Relaxed surfaces of Se6AlIn2K2Cs (C2)

Miller indices refer to the conventional cell with roughly a = 11.3 Å, b = 11.3 Å, c = 23.3 Å, beta = 90.3°. A slab's termination, or an adsorbate's site, needn't be the most stable one. Unless it was free, the lattice is the bulk crystal's, which may come from another functional.

A (11-1) slab (8 Al, 8 Cs, 16 In, 16 K and 48 Se atoms), relaxed in r2SCAN+rVV10 with the first 40 atoms held:
96
Lattice="7.9946 0 0 0.202 24.4812 0 0 0 31.6054" pbc="T T F"
K 4.053 4.379 12.623
Cs 6.12 16.419 12.724
Se 2.068 15.811 13.126
K 0.287 8.405 13.343
Se 3.752 7.508 13.563
Al 1.872 1.187 13.695
In 5.924 1.244 13.688
Se 7.971 19.564 13.766
Se 4.244 19.468 13.997
Se 0.204 24.21 14.017
In 2.059 18.116 14.264
Se 3.995 24.373 14.349
Al 7.918 4.474 14.639
Se 1.938 11.106 14.659
Se 6.229 10.828 14.797
Se 1.862 3.137 15.089
In 3.996 9.593 15.082
Se 5.917 3.314 15.247
K 2.084 21.856 15.347
K 6.103 21.995 15.29
Cs 4.045 13.778 15.775
Cs 8.08 13.836 15.83
Se 0.12 6.443 16.01
K 3.645 5.723 16.35
Se 1.957 17.035 16.599
Cs 6.161 17.658 16.565
K 0.246 9.532 17.204
K 3.861 1.756 17.444
Se 3.695 8.82 17.551
Se 4.173 20.346 17.607
Se 7.963 20.517 17.684
K 7.893 1.968 17.771
In 2.033 19.034 18.234
Se 2.036 12.172 18.3
Se 1.983 23.824 18.344
Se 6.181 23.83 18.315
Se 6.012 11.848 18.384
In 7.899 5.701 18.501
Se 5.703 4.36 18.761
Al 3.922 10.809 18.892
Se 0.227 3.863 8.407
Cs 3.949 11.461 8.56
K 3.523 3.48 8.803
Se 2.057 14.504 8.904
Cs 6.435 15.036 8.903
K 0.335 6.922 9.592
Se 3.702 6.357 9.923
Se 4.307 17.701 9.981
Se 8.029 17.948 10.096
In 2.115 16.446 10.554
K 8.161 23.867 10.618
Se 1.996 9.624 10.725
In 7.964 3.296 10.812
Se 6.012 9.302 10.76
Se 2.07 21.281 10.896
Se 6.251 21.312 10.911
K 4.137 23.643 11.079
Se 5.797 1.831 11.167
Al 3.909 8.233 11.264
Se 2.069 1.8 11.415
In 4.164 19.816 11.392
Al 8.156 19.92 11.394
Se 4.238 13.161 11.792
Se 7.918 13.156 11.824
In 2.082 11.791 12.139
In 6.073 11.405 12.242
Se 7.72 5.305 12.45
Se 2.033 4.333 19.015
Al 8.079 22.477 18.986
In 4.076 22.426 19.068
Se 7.963 15.631 19.34
Se 4.27 15.657 19.306
In 2.14 14.315 19.77
In 6.103 13.956 19.875
Se 7.642 7.852 19.983
K 3.999 6.969 20.24
Cs 5.917 18.971 20.449
Se 2.116 18.351 20.755
K 0.338 10.932 20.981
Se 3.694 10.025 21.17
Al 1.831 3.847 21.344
In 5.795 3.896 21.317
Se 7.867 22.034 21.325
Se 4.166 21.985 21.629
K 5.816 0.105 21.701
Se 7.919 2.446 21.732
K 2.027 24.424 21.691
Al 7.821 6.542 21.905
Se 3.716 2.492 21.953
In 1.967 20.599 22.007
In 4.072 12.303 22.146
Se 1.961 13.625 22.341
Se 6.363 13.238 22.433
Se 1.881 5.841 22.665
Se 5.823 5.963 22.882
Cs 8.085 16.426 22.918

A (111) slab (8 Al, 8 Cs, 16 In, 16 K and 48 Se atoms), relaxed in r2SCAN+rVV10 with the first 45 atoms held:
96
Lattice="7.9946 0 0 0.3237 24.651 0 0 0 32.3639" pbc="T T F"
Se 6.073 4.189 12.501
Al 8.242 22.655 12.544
Se 2.097 4.497 12.634
In 2.12 11.665 13.11
K 4.185 18.786 13.082
K 8.217 18.753 13.471
Se 3.752 1.058 13.563
Se 8.032 13.113 13.609
Se 4.305 12.895 13.732
K 0.287 1.9 13.941
Se 2.018 9.376 14.286
Cs 6.222 9.889 14.643
K 3.969 22.587 14.661
Se 0.444 23.364 14.836
In 6.072 4.936 14.976
In 2.134 5.295 15.109
Se 7.947 6.626 15.484
Se 4.264 6.659 15.584
Se 6.027 20.029 15.723
Se 2.361 19.856 15.859
In 3.996 1.767 16.043
K 2.144 13.947 16.266
K 6.164 14.091 16.306
In 8.223 21.246 16.343
Se 6.229 2.915 16.579
Se 1.938 3.219 16.641
Se 0.265 16.621 16.666
In 2.094 9.945 16.805
Se 4.056 16.545 17.028
Se 4.234 11.365 17.118
Se 8.024 11.453 17.284
Al 2.135 17.969 17.31
In 6.187 18.017 17.34
Se 4.019 24.289 17.514
K 0.246 0.413 17.678
Se 2.068 7.871 18.328
Cs 6.12 8.598 18.386
K 4.316 21.144 18.429
Se 8.04 22.004 18.811
Cs 4.045 4.639 19.165
Cs 0.085 4.65 19.244
In 4.141 12.154 19.582
Al 8.141 12.216 19.558
Se 2.125 18.648 19.608
Al 3.922 0.38 19.795
Se 6.083 22.598 8.086
Se 2.499 22.38 8.287
K 6.215 16.779 9.112
In 8.292 23.271 9.052
In 2.144 12.662 9.245
K 2.186 16.63 9.158
Se 0.306 19.169 9.415
Se 4.301 14.126 9.504
Se 4.116 19.118 9.614
Se 8.072 14.206 9.752
Al 2.214 20.577 9.824
In 6.196 20.67 9.808
Se 3.758 2.573 9.878
K 0.542 2.923 10.187
Se 2.156 10.508 10.731
K 4.376 24.082 10.658
Cs 6.182 11.48 10.802
Se 8.08 24.64 11.198
Cs 4.092 7.188 12.038
In 4.204 14.821 12.043
Al 3.98 2.99 12.12
Cs 0.141 7.215 12.06
Al 0.216 14.908 12.064
Se 2.196 21.343 12.086
Se 6.211 21.415 12.283
Se 2.119 16.3 12.45
Se 6.299 16.327 12.409
Se 6.241 13.72 19.703
Se 2.047 13.694 19.752
Se 6.149 18.7 19.845
Se 6.003 1.504 20.081
Se 2.002 1.746 20.186
K 4.14 16.097 20.236
Al 8.174 20.036 20.201
K 8.151 16.208 20.333
In 2.045 8.988 20.714
Se 7.947 10.468 21.109
Se 4.083 23.047 21.147
Se 4.287 10.191 21.2
K 0.445 23.7 21.717
Se 1.9 6.756 21.893
K 3.595 20.103 22.238
Se 0.36 20.457 22.439
In 6.016 2.429 22.552
In 2.032 2.709 22.643
Se 7.902 4.136 22.858
Se 4.137 4.165 22.899
Cs 6.288 7.458 23.01
In 4.251 24.432 23.314
Se 6.195 0.374 24.149
Se 1.791 0.661 24.246

A (021) slab (12 Al, 12 Cs, 24 In, 24 K and 72 Se atoms), relaxed in r2SCAN+rVV10 with the first 46 atoms held:
144
Lattice="11.349 0 0 6.0449 23.9005 0 0 0 35.814" pbc="T T F"
In 5.962 13.954 15.363
Al 2.888 2.585 15.474
Se 12.989 9.392 15.548
In 13.153 21.568 15.715
Cs 7.322 9.97 15.879
Se 11.874 17.122 16.017
K 6.197 17.974 16.069
Se 1.389 0.899 16.283
In 11.563 5.544 16.264
Se 10.078 12.243 16.353
Se 4.462 12.338 16.678
Se 14.661 19.782 16.835
K 7.365 1.545 16.888
Se 8.778 20.01 16.89
K 12.843 14.144 17.037
Se 7.654 15.124 16.961
K 5.892 21.968 17.038
Se 4.48 3.379 17.069
Se 9.917 3.817 17.265
In 11.506 10.355 17.43
Se 11.565 22.749 17.382
Al 13.092 18.229 17.755
Cs 7.211 5.952 17.881
Se 1.732 6.596 18.056
Al 8.832 13.347 18.084
In 11.432 1.964 18.251
Al 10.347 20.969 18.419
Se 9.987 8.599 18.541
Cs 4.508 9.251 18.681
In 3.012 4.519 18.866
Se 14.307 16.48 18.877
Se 9.74 0.192 19.136
Se 13.152 11.432 19.111
Se 7.24 11.911 19.138
K 8.793 17.337 19.113
Se 6.045 19.319 19.243
Se 11.719 19.277 19.417
Se 10.33 14.476 19.574
K 4.551 1.029 19.652
K 4.354 13.624 19.816
Se 7.316 3.033 19.915
K 14.646 21.14 20.035
Se 1.583 2.799 20.16
In 8.707 10.074 20.213
Se 9.132 22.01 20.218
Se 4.404 5.936 20.505
Se 6.263 22.074 8.223
Se 10.372 3.023 8.513
K 5.23 3.226 8.687
Se 7.552 5.637 8.786
K 9.316 0.258 9.398
Se 3.478 0.766 9.533
In 16.546 20.635 9.935
Al 8.912 3.966 9.96
In 7.757 23.049 10.175
In 6.384 6.412 10.83
Se 4.118 13.785 10.793
Se 6.057 18.432 10.757
K 1.418 2.904 10.875
Se 7.375 2.308 11.018
K 11 18.685 11.009
Se 14.542 21.421 11.322
Se 8.956 21.079 11.417
Se 4.253 5.17 11.542
K 11.655 23.355 11.624
Se 10.234 4.945 11.716
K 6.652 15.591 11.797
Se 12.733 16.354 11.893
Se 0.089 0.097 12.087
In 5.278 12.113 12.219
Cs 12.738 7.31 12.359
Al 7.407 19.577 12.379
Se 7.286 7.989 12.584
Al 14.207 14.787 12.647
In 5.735 3.302 12.743
Al 16.06 22.335 12.993
Se 4.376 9.946 13.09
Cs 10.339 10.547 13.157
Se 8.621 17.791 13.447
K 14.468 18.633 13.429
In 8.71 5.969 13.47
Se 7.437 12.793 13.459
Se 4.115 1.543 13.712
Se 12.827 13.133 13.702
Se 11.721 20.665 13.767
K 10.143 2.426 14.013
Se 5.989 20.581 14.029
K 10.265 15.049 14.135
Se 4.459 15.733 14.262
Se 1.627 4.352 14.424
K 8.872 22.518 14.443
Se 7.153 4.286 14.679
Se 14.781 23.359 14.749
In 2.984 11.395 14.772
Cs 4.328 6.584 14.984
In 10.314 18.95 15.09
Se 10.038 7.345 15.17
In 4.615 17.573 20.49
Cs 10.066 5.275 20.617
In 11.601 12.586 20.826
Al 8.587 1.297 20.947
Se 7.386 8.044 21.075
In 7.528 20.21 21.155
Cs 13.075 8.578 21.439
Se 6.205 15.83 21.516
In 5.828 4.205 21.746
Se 13.065 23.488 21.701
K 1.059 0.162 21.785
K 11.566 16.428 21.831
Se 4.529 10.896 21.875
Se 10.167 10.935 22.168
Se 9.066 18.503 22.255
K 11.436 20.693 22.337
Se 13.284 13.67 22.549
Se 14.456 18.639 22.461
K 7.308 12.865 22.627
Se 10.011 2.062 22.671
Se 4.158 2.351 22.786
Se 5.835 21.372 22.786
In 5.963 8.999 22.982
Al 7.669 16.815 23.234
Al 5.119 19.298 23.485
In 6.193 1.061 23.594
Se 7.319 5.117 23.585
Al 3.16 11.845 23.594
Cs 1.314 4.394 23.736
Se 9.114 15.214 23.984
K 15.309 15.823 24.046
Se 4.438 7.304 24.103
Cs 10.367 7.844 24.551
In 8.715 3.203 24.692
Se 13.016 10.361 24.686
Se 7.597 10.135 24.782
K 10.846 12.796 24.852
Se 6.256 17.916 24.913
Se 4.584 12.994 25.158
Se 7.13 1.396 25.849
Cs 4.541 4.165 26.043
In 2.998 8.448 25.965
In 5.545 10.869 26.097
Se 10.091 4.601 26.186
Se 12.969 6.499 26.606
Cs 7.204 7.014 26.779
Se 4.569 9.443 27.865
